Relaxed structures: Immm CsO(010) on R-3c Al2O3(0001)

2 cells of CsO(010) on 3 of Al2O3(0001), with [10-1] along [10-10]; the film is strained by −3.9% and −4.8% in the plane and +3.3% along its normal. The learned potential PET-MAD placed the film on the substrate, for up to three pairs of terminations. DFT then relaxed up to 6 Å on each side of the interface, with the rest of the substrate held and the rest of the film rigid, and the same atoms of each slab alone.

The interface (48 Al, 24 Cs and 96 O atoms), relaxed in r2SCAN+rVV10:
168
Lattice="0 8.2256 0 -7.1236 -4.1128 0 0 0 50.4" pbc="T T F"
Al -2.374 -1.37 7.53
Al -4.748 2.742 7.53
Al 0.001 2.742 7.53
O -6.32 -2.845 7.722
O -4.053 -1.332 7.722
O -6.249 0.062 7.722
O -1.5 0.062 7.722
O -3.945 1.268 7.722
O -6.427 2.781 7.722
O -1.678 2.781 7.722
O -3.874 4.175 7.722
O -1.571 5.381 7.722
Al -2.374 1.37 8.605
Al -4.749 5.483 8.605
Al 0 5.483 8.605
Al -4.749 0 8.868
Al 0 0 8.868
Al -2.374 4.112 8.868
O -5.489 -1.463 9.868
O -3.112 0.089 9.869
O -5.646 1.371 9.87
O -0.896 1.371 9.87
O -3.115 2.649 9.868
O -5.486 4.202 9.869
O -0.737 4.202 9.869
O -3.271 5.484 9.87
O -0.74 6.762 9.868
Al -4.749 2.741 10.744
Al 0 2.741 10.744
Al -2.374 6.854 10.744
Al -4.749 -2.742 11.2
Al -2.375 1.371 11.2
Al 0 5.484 11.2
O -6.396 -2.631 12.046
O -3.829 -1.371 12.046
O -6.396 -0.111 12.046
O -1.647 -0.111 12.046
O -4.022 1.482 12.046
O -6.203 2.742 12.046
O -1.454 2.742 12.046
O -4.022 4.001 12.046
O -1.647 5.595 12.046
Al -4.749 0 12.884
Al 0 0 12.884
Al -2.374 4.113 12.884
Al -2.374 -1.371 13.367
Al -4.749 2.742 13.367
Al 0 2.742 13.367
O -5.476 -1.259 14.205
O -3.295 0 14.205
O -5.476 1.26 14.205
O -0.727 1.259 14.205
O -3.102 2.853 14.205
O -5.669 4.113 14.205
O -0.92 4.113 14.205
O -3.102 5.372 14.205
O -0.727 6.966 14.205
Al -4.749 -2.742 15.043
Al -2.374 1.371 15.043
Al 0 5.484 15.043
Al -4.749 0 15.525
Al 0 0 15.525
Al -2.374 4.113 15.525
O -6.203 -2.742 16.364
O -4.022 -1.482 16.364
O -6.396 0.111 16.364
O -1.647 0.111 16.364
O -3.829 1.371 16.364
O -6.396 2.63 16.364
O -1.647 2.631 16.364
O -4.022 4.224 16.364
O -1.454 5.484 16.364
Al -2.374 -1.371 17.202
Al -4.749 2.742 17.202
Al 0 2.742 17.202
Al -4.749 -2.742 17.684
Al -2.374 1.371 17.684
Al 0 5.484 17.684
O -5.669 -1.371 18.522
O -3.102 -0.111 18.522
O -5.476 1.482 18.522
O -0.727 1.482 18.522
O -3.295 2.742 18.522
O -5.476 4.001 18.522
O -0.727 4.001 18.522
O -3.102 5.595 18.522
O -0.92 6.855 18.522
Al -4.761 -0.025 19.369
Al -0.017 0.03 19.375
Al -2.345 4.108 19.396
Al -4.755 2.747 19.725
Al -7.118 -1.371 19.87
Al -2.369 6.846 19.867
O -6.377 -2.854 20.68
O -4.031 -1.263 20.663
O -6.219 0.013 20.696
O -1.44 -0.004 20.668
O -1.645 2.845 20.696
O -1.633 5.353 20.718
O -4.04 1.382 20.752
O -6.298 2.801 20.789
O -3.913 4.055 20.773
Al -4.756 -2.71 21.734
Al -2.338 1.381 21.718
Al -0.02 5.43 21.802
Al -4.766 -0.013 21.97
Al -0.021 0.001 21.986
Al -2.319 4.113 22.047
Al -4.751 2.745 22.293
O -3.171 0.107 22.734
O -5.441 -1.405 22.842
O -0.877 1.312 22.829
O -5.548 4.195 22.849
O -3.208 5.465 22.839
O -5.606 1.332 22.861
O -3.103 2.716 22.856
O -0.754 6.804 22.853
O -0.759 4.122 22.967
Al -7.065 -1.481 23.428
Al -2.418 -1.3 23.36
O -6.743 -2.13 25.079
O -2.736 -0.798 25.06
Cs -4.11 4.98 25.54
Cs -7.082 3.235 25.631
Cs -5.344 0.206 25.748
Cs -2.33 1.959 25.703
O -6.786 -2.031 26.535
O -2.589 -1.1 26.487
O -6.333 1.488 28.296
O -2.912 3.444 28.307
Cs -1.961 6.063 28.982
Cs -3.707 0.88 29.138
Cs -0.197 3.026 29.09
Cs -5.554 4.102 29.06
O -6.378 1.522 29.791
O -2.921 3.505 29.802
O -6.409 -2.665 31.6
O -2.847 -0.609 31.6
Cs -5.541 -0.077 32.355
Cs -1.979 1.98 32.355
Cs -3.716 5.026 32.352
Cs -0.154 7.082 32.352
O -6.409 -2.666 33.103
O -2.847 -0.61 33.103
O -6.409 1.447 34.897
O -2.847 3.504 34.897
Cs -3.716 0.913 35.648
Cs -0.154 2.97 35.648
Cs -5.541 4.036 35.651
Cs -1.979 6.092 35.651
O -6.409 1.447 36.4
O -2.847 3.503 36.4
O -6.409 -2.665 38.193
O -2.847 -0.609 38.193
Cs -5.54 -0.062 38.916
Cs -1.978 1.994 38.916
Cs -3.724 5.018 38.92
Cs -0.162 7.074 38.92
O -6.412 -2.663 39.701
O -2.851 -0.606 39.701
O -6.413 1.446 41.34
O -2.852 3.502 41.34
Cs -3.744 0.936 42.259
Cs -0.182 2.992 42.259
Cs -5.519 4.004 42.276
Cs -1.957 6.06 42.276
O -6.412 1.441 42.842
O -2.851 3.498 42.842

The strained slab of Immm CsO(010) alone (24 Cs and 24 O atoms), relaxed in r2SCAN+rVV10:
48
Lattice="0 8.2256 0 -7.1236 -4.1128 0 0 0 30.72" pbc="T T F"
O -6.423 -2.673 6.495
O -2.864 -0.613 6.496
Cs -5.533 -0.109 7.104
Cs -1.967 1.949 7.093
Cs -3.754 5.047 7.102
Cs -0.195 7.101 7.098
O -6.425 -2.674 7.988
O -2.862 -0.613 7.989
O -6.426 1.443 9.642
O -2.867 3.505 9.64
Cs -3.738 0.905 10.445
Cs -0.181 2.96 10.444
Cs -5.555 4.045 10.442
Cs -1.99 6.103 10.442
O -6.426 1.444 11.138
O -2.867 3.504 11.137
O -6.412 -2.665 12.977
O -2.851 -0.608 12.977
Cs -5.544 -0.076 13.731
Cs -1.983 1.98 13.731
Cs -3.72 5.027 13.728
Cs -0.158 7.083 13.728
O -6.412 -2.665 14.479
O -2.851 -0.609 14.479
O -6.412 1.448 16.273
O -2.851 3.505 16.273
Cs -3.72 0.914 17.024
Cs -0.158 2.97 17.024
Cs -5.544 4.037 17.027
Cs -1.983 6.093 17.027
O -6.412 1.448 17.776
O -2.851 3.504 17.776
O -6.412 -2.665 19.57
O -2.851 -0.608 19.57
Cs -5.544 -0.061 20.293
Cs -1.982 1.995 20.293
Cs -3.727 5.018 20.296
Cs -0.165 7.075 20.296
O -6.416 -2.662 21.078
O -2.854 -0.605 21.078
O -6.417 1.447 22.717
O -2.855 3.503 22.717
Cs -3.748 0.937 23.635
Cs -0.186 2.993 23.635
Cs -5.523 4.005 23.652
Cs -1.961 6.061 23.652
O -6.416 1.442 24.218
O -2.854 3.499 24.218
